Relaxed point defects in SiO2 (P3221)

Each is one defect in a periodic cell, named by the atoms that it adds and removes. Nearby atoms may have rearranged, and its site needn't be the most stable one. Unless it was free, the lattice is the bulk crystal's, which may come from another functional.

Sb in place of one Si atom (O48SbSi23, charge +1), loosely relaxed in r2SCAN:
72
Lattice="-4.9231 -8.527 0 -9.8461 0 0 0 0 -10.8369" pbc="T T T"
Si -3.61 -6.248 -10.829
Si -6.08 -1.981 -10.826
O -9.518 -1.843 -10.273
O -11.968 -6.002 -10.235
O -7.01 -5.974 -10.215
O -4.623 -1.737 -10.185
O -9.459 -6.7 -9.69
O -2.143 -2.493 -9.682
O -4.556 -6.742 -9.603
O -7.065 -2.486 -9.621
Si -10.933 -6.496 -9.115
Si -8.584 -2.418 -9.106
Si -6.044 -6.469 -9.012
Si -3.597 -2.231 -9.038
O -11.408 -8 -8.603
O -9.12 -3.792 -8.472
O -6.567 -7.848 -8.36
O -4.111 -3.606 -8.365
O -6.002 -5.333 -7.853
O -3.522 -1.104 -7.884
O -10.956 -5.523 -7.823
O -8.698 -1.349 -7.833
Sb -12.525 -8.52 -7.216
Si -7.496 -8.514 -7.217
Si -10.017 -4.335 -7.227
Si -5.089 -4.169 -7.218
O -13.615 -7.148 -6.629
O -10.931 -3.168 -6.596
O -6.029 -2.976 -6.627
O -8.447 -7.404 -6.542
O -9.048 -4.901 -6.073
O -1.626 -0.649 -6.083
O -4.202 -4.714 -5.965
O -6.522 -0.524 -5.796
Si -8.527 -6.27 -5.395
Si -10.96 -2.034 -5.435
Si -3.665 -6.094 -5.343
Si -6.014 -2.029 -5.315
O -11.995 -6.036 -4.821
O -7.075 -5.999 -4.752
O -9.465 -1.782 -4.849
O -4.541 -1.818 -4.744
O -9.551 -6.764 -4.246
O -4.605 -6.678 -4.187
O -7.043 -2.552 -4.201
O -2.081 -2.521 -4.229
Si -11.011 -6.531 -3.61
Si -6.09 -6.495 -3.571
Si -8.531 -2.281 -3.614
Si -3.536 -2.298 -3.564
O -11.559 -7.903 -2.968
O -6.574 -7.912 -2.982
O -9.098 -3.657 -3.009
O -4.1 -3.671 -2.931
O -8.492 -1.147 -2.464
O -10.962 -5.413 -2.449
O -6.037 -5.388 -2.399
O -3.499 -1.161 -2.419
Si -12.494 -8.524 -1.802
Si -7.501 -8.516 -1.803
Si -10.02 -4.261 -1.828
Si -5.078 -4.251 -1.774
O -8.421 -7.343 -1.185
O -10.977 -3.119 -1.208
O -6.016 -3.096 -1.153
O -13.425 -7.377 -1.148
O -9.048 -4.842 -0.666
O -4.16 -4.864 -0.594
O -6.643 -0.614 -0.627
O -1.647 -0.591 -0.626
Si -8.466 -6.21 -0.037
Si -1.166 -2.009 -0.037

Sb in place of one Si atom (O48SbSi23, charge -1), loosely relaxed in r2SCAN:
72
Lattice="-4.9231 -8.527 0 -9.8461 0 0 0 0 -10.8369" pbc="T T T"
Si -10.948 -1.925 -10.761
O -11.94 -5.693 -10.403
O -7.025 -6.008 -10.207
O -4.597 -1.824 -10.246
O -9.495 -1.66 -10.129
O -9.516 -6.735 -9.787
O -7.063 -2.516 -9.684
O -4.548 -6.641 -9.628
O -2.118 -2.41 -9.601
Si -11.034 -6.461 -9.288
O -11.834 -7.813 -9.051
Si -6.018 -6.438 -9.008
Si -8.493 -2.231 -8.974
Si -3.609 -2.211 -9.03
O -9.11 -3.651 -8.466
O -6.552 -7.806 -8.332
O -4.11 -3.558 -8.305
O -10.897 -5.514 -7.956
O -6.014 -5.284 -7.869
O -3.578 -1.018 -7.943
O -8.348 -1.243 -7.735
Si -10.012 -4.325 -7.309
Si -7.501 -8.503 -7.226
Si -5.089 -4.158 -7.166
Sb -11.917 -8.479 -7.104
O -13.378 -7.226 -6.646
O -10.998 -3.237 -6.628
O -8.457 -7.422 -6.512
O -6.014 -2.992 -6.531
O -9.037 -4.902 -6.148
O -1.664 -0.715 -6.12
O -4.205 -4.783 -5.965
Si -11.005 -2.106 -5.465
Si -8.531 -6.242 -5.416
Si -3.616 -6.198 -5.425
O -7.163 -0.892 -5.233
Si -6.198 -2.156 -5.134
O -12.003 -5.952 -4.761
O -7.054 -6.045 -4.804
O -9.548 -1.941 -4.832
O -4.701 -1.775 -4.633
O -2.198 -2.547 -4.303
O -4.587 -6.744 -4.242
O -9.54 -6.64 -4.221
O -7.043 -3.026 -4.047
Si -8.484 -2.321 -3.669
Si -6.063 -6.557 -3.636
Si -11.01 -6.43 -3.58
Si -3.61 -2.305 -3.574
O -6.561 -7.971 -3.03
O -4.149 -3.693 -2.96
O -11.473 -7.804 -2.906
O -9.173 -3.587 -2.934
O -8.397 -1.115 -2.577
O -6.055 -5.467 -2.447
O -11.001 -5.32 -2.408
O -3.455 -1.213 -2.386
Si -12.431 -8.521 -1.832
Si -5.135 -4.297 -1.831
Si -10.03 -4.212 -1.756
Si -2.546 -0.011 -1.815
O -8.38 -7.341 -1.236
O -6.063 -3.163 -1.179
O -13.364 -7.419 -1.1
O -10.921 -3.072 -1.053
O -9.011 -4.852 -0.678
O -4.214 -4.898 -0.671
O -6.55 -0.673 -0.731
O -1.62 -0.553 -0.606
Si -8.466 -6.231 -0.058
Si -13.416 -6.214 -0.012
Si -6.078 -2.031 -0.026

Sb in place of one Si atom (O48SbSi23, charge -3), loosely relaxed in r2SCAN:
72
Lattice="-4.9231 -8.527 0 -9.8461 0 0 0 0 -10.8369" pbc="T T T"
Si -8.525 -6.284 -10.805
Si -3.659 -6.277 -10.793
Si -6.11 -1.681 -10.548
O -9.464 -2.132 -10.429
O -4.461 -1.739 -10.316
O -11.998 -6.341 -10.247
O -7.113 -5.877 -10.113
O -9.475 -6.832 -9.66
O -2.097 -2.609 -9.743
O -4.636 -6.463 -9.52
O -7.063 -2.553 -9.505
O -6.18 -0.215 -9.412
Si -11.029 -7.075 -9.108
Si -8.606 -2.381 -9.064
Si -3.539 -2.221 -9.108
Si -6.105 -6.266 -8.909
O -9.13 -3.781 -8.416
O -6.514 -7.692 -8.278
O -4.158 -3.484 -8.322
O -8.86 -1.114 -8.112
O -10.891 -5.761 -7.967
O -3.397 -1.03 -8.028
O -6.119 -5.114 -7.775
Si -10.063 -4.545 -7.33
Sb -12.334 -8.521 -7.23
Si -2.469 -0.001 -7.227
Si -5.136 -3.983 -7.116
O -11.052 -3.422 -6.668
O -5.973 -2.771 -6.482
O -8.304 -7.49 -6.42
O -13.793 -7.414 -6.333
O -1.591 -0.844 -6.183
O -9.082 -5.041 -6.126
O -4.194 -4.741 -6.032
Si -11.03 -2.265 -5.54
Si -3.682 -6.147 -5.385
Si -8.457 -6.301 -5.339
Si -6.107 -1.448 -5.344
O -11.105 -8.312 -5.03
O -11.984 -5.984 -4.941
O -9.559 -2.069 -4.934
O -4.55 -1.699 -4.8
O -7.019 -5.902 -4.702
O -2.188 -2.642 -4.328
O -7.075 -2.19 -4.209
O -9.379 -6.79 -4.135
O -4.541 -6.392 -4.019
Si -11.027 -6.855 -3.898
Si -8.582 -2.249 -3.66
Si -3.606 -2.24 -3.646
Si -6.039 -6.303 -3.469
O -8.951 -3.654 -2.95
O -6.465 -7.754 -2.896
O -4.225 -3.492 -2.854
O -11.821 -7.745 -2.789
O -10.894 -5.507 -2.754
O -3.379 -1.057 -2.569
O -8.83 -1.035 -2.606
O -6.099 -5.216 -2.28
Si -10.027 -4.435 -1.991
Si -7.858 0 -1.805
Si -2.453 0.001 -1.811
Si -5.103 -4.091 -1.62
O -11.025 -3.316 -1.325
O -13.757 -7.484 -1.016
O -8.288 -7.463 -1.046
O -5.974 -3.018 -0.862
O -9.145 -5.033 -0.759
O -6.918 -0.785 -0.803
O -4.028 -4.867 -0.657
O -1.538 -0.775 -0.733
Si -10.962 -2.22 -0.144

Sb in place of one Si atom (O48SbSi23, charge -2, atomic moments summing to 0.5 μB), loosely relaxed in r2SCAN:
72
Lattice="-4.9231 -8.527 0 -9.8461 0 0 0 0 -10.8369" pbc="T T T"
Si -6.117 -1.969 -10.835
Si -10.953 -1.935 -10.757
O -11.949 -5.863 -10.375
O -6.962 -6.074 -10.243
O -4.63 -1.777 -10.225
O -9.559 -1.566 -10.048
O -9.459 -6.628 -9.786
O -4.52 -6.755 -9.665
O -7.122 -2.447 -9.679
O -2.167 -2.456 -9.646
Si -10.975 -6.496 -9.231
Si -5.986 -6.554 -9.037
Si -3.642 -2.235 -9.035
O -11.532 -7.929 -8.853
Si -8.518 -2.124 -8.906
O -6.545 -7.926 -8.393
O -9.125 -3.57 -8.441
O -4.173 -3.594 -8.355
O -10.914 -5.44 -7.989
O -5.969 -5.429 -7.881
O -3.578 -1.073 -7.917
O -8.35 -1.147 -7.679
Si -10.034 -4.272 -7.312
Si -5.11 -4.243 -7.195
Si -2.583 -0.002 -7.238
Sb -11.768 -8.486 -6.89
O -8.421 -7.364 -6.605
O -13.466 -7.289 -6.555
O -11.05 -3.211 -6.636
O -6.138 -3.183 -6.575
O -9.057 -4.875 -6.165
O -1.724 -0.701 -6.073
O -4.171 -4.78 -6
Si -8.532 -6.223 -5.463
Si -3.63 -6.199 -5.405
Si -11.045 -2.105 -5.445
Si -6.239 -2.206 -5.251
O -7.383 -1.056 -4.908
O -7.072 -6.05 -4.806
O -9.61 -1.951 -4.826
O -4.72 -1.814 -4.76
O -12.036 -5.885 -4.706
O -9.55 -6.671 -4.294
O -2.245 -2.569 -4.296
O -4.602 -6.651 -4.174
O -6.956 -3.164 -4.104
Si -8.325 -2.205 -3.817
Si -6.091 -6.511 -3.609
Si -10.985 -6.393 -3.596
Si -3.679 -2.296 -3.63
O -6.577 -7.937 -3.014
O -9.061 -3.483 -2.992
O -11.445 -7.762 -2.903
O -4.193 -3.657 -2.934
O -3.537 -1.156 -2.478
O -8.362 -1.123 -2.548
O -6.102 -5.441 -2.396
O -10.854 -5.282 -2.435
Si -12.425 -8.496 -1.859
Si -5.17 -4.265 -1.802
Si -9.876 -4.142 -1.826
Si -2.592 -0.015 -1.844
O -13.4 -7.387 -1.186
O -8.417 -7.353 -1.232
O -6.074 -3.119 -1.137
O -10.807 -3.086 -1.03
O -8.863 -4.81 -0.743
O -6.564 -0.597 -0.699
O -4.221 -4.887 -0.649
O -1.685 -0.608 -0.646
Si -8.419 -6.203 -0.09
Si -13.433 -6.24 -0.047

Sb in place of one Si atom (O48SbSi23, atomic moments summing to 0.8 μB), loosely relaxed in r2SCAN:
72
Lattice="-4.9231 -8.527 0 -9.8461 0 0 0 0 -10.8369" pbc="T T T"
Si -6.113 -1.953 -10.791
O -11.907 -6.005 -10.292
O -6.922 -6.019 -10.249
O -9.533 -1.84 -10.227
O -4.63 -1.721 -10.207
O -9.368 -6.666 -9.718
O -2.174 -2.535 -9.724
O -4.484 -6.717 -9.578
O -7.085 -2.481 -9.605
Si -10.87 -6.579 -9.178
Si -3.616 -2.24 -9.062
Si -5.994 -6.498 -9.01
Si -8.589 -2.383 -9.032
O -11.249 -8.108 -8.767
O -9.123 -3.801 -8.472
O -6.504 -7.894 -8.38
O -4.15 -3.606 -8.39
O -10.925 -5.592 -7.877
O -3.506 -1.102 -7.93
O -5.991 -5.373 -7.849
O -8.655 -1.36 -7.772
Sb -12.639 -8.274 -7.322
Si -10.03 -4.383 -7.259
Si -5.08 -4.2 -7.21
Si -2.548 -0.008 -7.244
O -8.378 -7.382 -6.586
O -10.972 -3.234 -6.625
O -6.035 -3.047 -6.608
O -13.955 -7.439 -6.117
O -9.073 -4.926 -6.076
O -1.692 -0.72 -6.083
O -4.137 -4.779 -6.022
O -6.564 -0.514 -5.989
Si -11.025 -2.11 -5.455
Si -8.519 -6.287 -5.414
Si -6.077 -1.943 -5.42
Si -3.729 -6.13 -5.232
O -12.011 -6.05 -4.817
O -9.568 -1.849 -4.821
O -4.602 -1.768 -4.79
O -7.086 -5.993 -4.724
O -9.553 -6.823 -4.291
O -2.182 -2.613 -4.281
O -7.074 -2.46 -4.255
O -4.587 -6.364 -3.895
Si -11.006 -6.557 -3.642
Si -8.55 -2.264 -3.642
Si -3.625 -2.298 -3.621
Si -6.139 -6.411 -3.481
O -11.571 -7.909 -2.974
O -6.538 -7.888 -2.974
O -9.035 -3.663 -3.01
O -4.231 -3.631 -2.938
O -10.889 -5.44 -2.477
O -3.487 -1.153 -2.484
O -8.535 -1.13 -2.483
O -6.228 -5.324 -2.288
Si -12.518 -8.526 -1.816
Si -9.957 -4.286 -1.845
Si -2.556 -0.015 -1.832
Si -5.154 -4.234 -1.748
O -8.384 -7.366 -1.202
O -10.922 -3.163 -1.203
O -13.44 -7.381 -1.145
O -6.054 -3.074 -1.106
O -8.961 -4.851 -0.702
O -1.636 -0.646 -0.664
O -4.173 -4.877 -0.627
O -6.669 -0.609 -0.643
Si -8.385 -6.214 -0.069
Si -13.415 -6.236 -0.005
Si -10.995 -2.048 -0.037
